Relaxed structures: F-43m GaSb(110) on Fm-3m Li2Se(110)

3 cells of GaSb(110) on 3 of Li2Se(110), with [1-1-2] along [1-1-2]; the film is strained by −2.5% and −2.5% in the plane and +1.7% along its normal. The learned potential PET-MAD placed the film on the substrate, for up to three pairs of terminations. DFT then relaxed up to 6 Å on each side of the interface, with the rest of the substrate held and the rest of the film rigid, and the same atoms of each slab alone.

The interface (33 Ga, 54 Li, 33 Sb and 27 Se atoms), relaxed in r2SCAN+rVV10:
147
Lattice="4.2101 5.9539 0 -8.4201 5.9539 0 0 0 56" pbc="T T F"
Se -8.417 5.953 7.333
Se -4.207 5.953 7.333
Se 0.004 5.953 7.333
Li -6.311 4.629 7.431
Li -2.101 4.629 7.431
Li 2.109 4.629 7.431
Li -6.313 7.276 7.438
Li -2.103 7.276 7.438
Li 2.107 7.276 7.438
Li -0.001 1.465 9.416
Se -2.102 2.977 9.377
Li -4.21 4.489 9.42
Li 0.001 4.489 9.42
Li -4.211 7.419 9.416
Li -0.001 7.419 9.416
Se -6.312 8.931 9.377
Se -2.102 8.931 9.377
Li -4.21 10.443 9.42
Li -6.311 4.47 11.514
Li -2.101 4.47 11.514
Li 2.109 4.47 11.514
Se -8.419 5.954 11.53
Se -4.209 5.954 11.53
Se 0.001 5.954 11.53
Li -6.315 7.441 11.513
Li -2.105 7.441 11.513
Li 2.105 7.441 11.513
Li 0 1.488 13.608
Se -2.105 2.977 13.608
Se 2.105 2.977 13.608
Li -4.21 4.465 13.608
Li 0 4.465 13.608
Li -4.21 7.442 13.608
Li 0 7.442 13.608
Se -2.105 8.931 13.608
Li -4.21 10.419 13.608
Se 0 0 15.713
Li -2.105 1.488 15.713
Li -6.315 4.465 15.713
Li -2.105 4.465 15.713
Li 2.105 4.465 15.713
Se -4.21 5.954 15.713
Se 0 5.954 15.713
Li -6.315 7.442 15.713
Li -2.105 7.442 15.713
Li 0 1.488 17.818
Se -2.105 2.977 17.818
Se 2.105 2.977 17.818
Li -4.21 4.465 17.818
Li 0 4.465 17.818
Li -4.21 7.442 17.818
Li 0 7.442 17.818
Se -2.105 8.931 17.818
Li -4.21 10.419 17.818
Se 0.017 0.034 19.935
Li -2.133 4.438 19.93
Li -6.313 4.465 19.907
Li 2.12 4.5 19.89
Se -4.213 5.942 19.943
Se -0.021 5.929 19.903
Li -2.108 7.431 19.901
Li 2.087 7.427 19.929
Li -6.3 7.457 19.907
Li -0.066 4.352 21.945
Se -2.166 2.9 22.035
Li -4.233 4.4 22.045
Li -0.054 7.39 22.01
Li -4.199 7.489 21.971
Se -2.125 8.927 22.002
Se -6.251 8.999 21.962
Li -4.137 10.47 21.99
Li 0.045 1.554 22.069
Li 2.186 4.644 23.924
Se -0.164 5.73 23.975
Se -4.197 5.946 24.142
Li 2.038 7.348 24.113
Li -2.105 7.41 24.142
Li -6.131 7.633 24.082
Li -2.229 10.4 24.129
Se 0.116 0.258 24.253
Li -2.228 4.246 24.332
Ga -1.618 8.893 26.214
Sb 2.215 3.543 26.343
Ga 0.467 5.526 26.494
Sb 0.948 8.102 26.483
Ga -7.288 7.099 26.566
Sb -5.148 5.516 26.668
Sb -1.244 4.89 28.529
Ga -3.453 6.288 28.625
Sb -2.741 8.79 28.64
Sb -0.184 0.666 28.74
Ga -2.095 2.434 28.738
Ga -5.027 10.022 28.651
Ga -0.02 5.302 30.823
Sb -4.869 5.749 30.809
Ga -7.058 7.16 30.82
Sb 2.058 3.717 30.865
Sb 0.73 7.799 30.866
Ga -1.439 9.217 30.86
Sb 0.012 0.793 33.035
Ga -2.131 2.269 33.035
Sb -1.392 4.762 33.035
Ga -3.535 6.238 33.035
Sb -2.795 8.731 33.035
Ga -4.938 10.207 33.035
Sb 2.117 3.77 35.232
Ga -0.026 5.246 35.232
Sb -4.9 5.754 35.232
Ga -7.043 7.23 35.232
Sb 0.713 7.739 35.232
Ga -1.43 9.215 35.232
Sb 0.012 0.793 37.429
Ga -2.131 2.269 37.429
Sb -1.392 4.762 37.429
Ga -3.535 6.238 37.429
Sb -2.795 8.731 37.429
Ga -4.938 10.207 37.429
Sb 2.117 3.77 39.626
Ga -0.026 5.246 39.626
Sb -4.9 5.754 39.626
Ga -7.043 7.23 39.626
Sb 0.713 7.739 39.626
Ga -1.43 9.215 39.626
Sb 0.012 0.793 41.823
Ga -2.131 2.269 41.823
Sb -1.392 4.762 41.823
Ga -3.535 6.238 41.823
Sb -2.795 8.731 41.823
Ga -4.938 10.207 41.823
Sb 2.143 3.773 44.043
Ga -0.008 5.246 43.995
Sb -4.874 5.758 44.043
Ga -7.025 7.23 43.995
Sb 0.74 7.743 44.043
Ga -1.412 9.215 43.995
Sb 0.005 0.783 46.165
Sb -1.398 4.752 46.165
Sb -2.801 8.722 46.165
Ga -2.158 2.252 46.32
Ga -3.562 6.221 46.32
Ga -4.965 10.191 46.32
Ga 0.42 5.387 47.911
Ga -6.597 7.372 47.911
Ga -0.984 9.356 47.911
Sb 2.342 3.834 48.709
Sb -4.675 5.819 48.709
Sb 0.939 7.803 48.709

The strained slab of F-43m GaSb(110) alone (33 Ga and 33 Sb atoms), relaxed in r2SCAN+rVV10:
66
Lattice="4.2101 5.9539 0 -8.4201 5.9539 0 0 0 35.84" pbc="T T F"
Sb 2.332 3.842 6.636
Sb -4.684 5.827 6.636
Sb 0.928 7.811 6.636
Ga 0.4 5.391 7.425
Ga -6.616 7.376 7.425
Ga -1.003 9.361 7.425
Ga -2.177 2.245 9.033
Ga -3.58 6.215 9.033
Ga -4.984 10.184 9.033
Sb -0.012 0.779 9.18
Sb -1.415 4.748 9.18
Sb -2.819 8.718 9.179
Sb 2.128 3.772 11.3
Sb -4.888 5.757 11.3
Sb 0.725 7.742 11.3
Ga -0.024 5.243 11.359
Ga -7.04 7.228 11.359
Ga -1.427 9.213 11.359
Sb -0.002 0.789 13.527
Ga -2.145 2.265 13.526
Sb -1.406 4.758 13.527
Ga -3.549 6.234 13.526
Sb -2.809 8.727 13.527
Ga -4.952 10.203 13.526
Sb 2.103 3.766 15.724
Ga -0.04 5.242 15.723
Sb -4.914 5.75 15.724
Ga -7.057 7.226 15.723
Sb 0.699 7.735 15.724
Ga -1.444 9.211 15.723
Sb -0.002 0.789 17.921
Ga -2.145 2.265 17.92
Sb -1.406 4.758 17.921
Ga -3.549 6.234 17.92
Sb -2.809 8.727 17.921
Ga -4.952 10.203 17.92
Sb 2.103 3.766 20.117
Ga -0.04 5.242 20.117
Sb -4.914 5.75 20.117
Ga -7.057 7.226 20.117
Sb 0.699 7.735 20.117
Ga -1.444 9.211 20.117
Sb -0.002 0.789 22.315
Ga -2.145 2.265 22.314
Sb -1.406 4.758 22.315
Ga -3.549 6.234 22.314
Sb -2.809 8.727 22.315
Ga -4.952 10.203 22.314
Sb 2.129 3.769 24.534
Ga -0.022 5.241 24.487
Sb -4.888 5.754 24.534
Ga -7.039 7.226 24.487
Sb 0.726 7.738 24.534
Ga -1.426 9.211 24.487
Sb -0.008 0.779 26.657
Sb -1.412 4.748 26.657
Sb -2.815 8.717 26.657
Ga -2.172 2.248 26.811
Ga -3.575 6.217 26.811
Ga -4.979 10.187 26.811
Ga 0.406 5.383 28.403
Ga -6.611 7.367 28.403
Ga -0.998 9.352 28.403
Sb 2.328 3.83 29.201
Sb -4.689 5.814 29.201
Sb 0.925 7.799 29.201
